Relaxed structures: I4/mmm In(101) on P63/mmc Zr2InN(0001)

7 cells of In(101) on 7 of Zr2InN(0001), with [3-1-3] along [5-4-10]; the film is strained by −0.7% and −1.3% in the plane and +1.8% along its normal. The learned potential PET-MAD placed the film on the substrate, for up to three pairs of terminations. DFT then relaxed up to 6 Å on each side of the interface, with the rest of the substrate held and the rest of the film rigid, and the same atoms of each slab alone.

The interface (In49N14Zr28), relaxed in r2SCAN+rVV10:
91
Lattice="-1.6427 8.5357 0 -6.5708 -5.6905 0 0 0 40.32" pbc="T T F"
In -6.575 -3.805 7.332
In -4.933 -0.96 7.332
In -1.647 -0.96 7.332
In -6.575 1.886 7.332
In -3.29 1.886 7.332
In -4.933 4.731 7.332
In -1.647 4.731 7.332
Zr -6.573 -1.897 9.826
Zr -3.288 -1.897 9.826
Zr -4.931 0.948 9.826
Zr -1.645 0.948 9.826
Zr -6.573 3.793 9.826
Zr -3.288 3.794 9.826
Zr -1.645 6.639 9.826
N -4.928 -2.846 11.048
N -6.571 0 11.048
N -3.286 -0.001 11.048
N 0 0 11.048
N -4.928 2.845 11.048
N -1.643 2.845 11.048
N -3.286 5.69 11.048
Zr -6.571 -3.794 12.319
Zr -4.928 -0.948 12.319
Zr -1.643 -0.948 12.319
Zr -6.571 1.897 12.319
Zr -3.285 1.897 12.319
Zr -4.928 4.742 12.319
Zr -1.643 4.742 12.319
In -6.571 -1.897 14.787
In -3.285 -1.897 14.787
In -4.928 0.948 14.787
In -1.643 0.948 14.787
In -6.571 3.794 14.787
In -3.285 3.794 14.787
In -1.643 6.639 14.787
Zr -3.284 1.895 17.248
Zr -4.926 4.738 17.248
Zr -6.566 -3.8 17.252
Zr -4.928 -0.951 17.25
Zr -1.635 -0.95 17.252
Zr -6.569 1.895 17.251
Zr -1.639 4.743 17.253
N -4.934 -2.859 18.488
N -6.579 -0.012 18.496
N -3.289 -0.008 18.488
N -4.936 2.834 18.49
N -1.645 2.836 18.49
N -3.289 5.682 18.493
N -1.645 8.522 18.502
Zr -6.574 -1.915 19.746
Zr -3.298 -1.909 19.73
Zr -4.936 0.929 19.738
Zr -1.647 0.939 19.739
Zr -3.299 3.777 19.734
Zr -6.572 3.776 19.755
Zr -1.654 6.619 19.759
In -6.566 -3.807 22.205
In -4.932 -0.972 22.188
In -1.695 -0.939 22.19
In -6.572 1.892 22.224
In -3.325 1.9 22.204
In -1.659 4.667 22.208
In -4.916 4.783 22.181
In -1.424 6.346 24.805
In -4.941 1.872 24.886
In -1.923 3.094 24.855
In -5.895 -4.585 24.981
In -2.327 -0.154 24.974
In -4.489 5.119 25.038
In -5.357 -1.338 25.054
In -6.683 -2.419 27.675
In -3.632 -1.199 27.675
In -0.581 0.02 27.675
In -6.213 0.833 27.675
In -3.163 2.052 27.675
In -5.744 4.085 27.675
In -2.693 5.304 27.675
In -4.788 -2.714 30.361
In -1.737 -1.495 30.361
In -7.369 -0.682 30.361
In -4.319 0.537 30.361
In -1.268 1.757 30.361
In -6.9 2.57 30.361
In -3.849 3.789 30.361
In -5.957 -4.22 33.095
In -5.487 -0.969 33.095
In -2.437 0.251 33.095
In -5.018 2.283 33.095
In -1.967 3.502 33.095
In -4.549 5.535 33.095
In -1.498 6.754 33.095

The strained slab of I4/mmm In(101) alone (In35), relaxed in r2SCAN+rVV10:
35
Lattice="-1.6427 8.5357 0 -6.5708 -5.6905 0 0 0 24" pbc="T T F"
In -4.821 -3.142 6.645
In -7.402 -1.109 6.645
In -4.351 0.11 6.645
In -1.301 1.329 6.645
In -6.933 2.142 6.645
In -3.882 3.362 6.645
In -3.413 6.613 6.645
In -5.92 -4.515 9.324
In -5.451 -1.263 9.324
In -2.4 -0.043 9.324
In -4.981 1.989 9.324
In -1.931 3.208 9.324
In -4.512 5.24 9.324
In -1.461 6.46 9.324
In -6.599 -2.706 11.98
In -3.548 -1.487 11.98
In -0.497 -0.268 11.98
In -6.129 0.545 11.98
In -3.079 1.765 11.98
In -5.66 3.797 11.98
In -2.61 5.016 11.98
In -4.704 -3.002 14.666
In -7.286 -0.97 14.666
In -4.235 0.25 14.666
In -1.184 1.469 14.666
In -6.816 2.282 14.666
In -3.766 3.501 14.666
In -3.296 6.753 14.666
In -5.873 -4.508 17.4
In -5.404 -1.256 17.4
In -2.353 -0.037 17.4
In -4.934 1.995 17.4
In -1.883 3.215 17.4
In -4.465 5.247 17.4
In -1.414 6.466 17.4
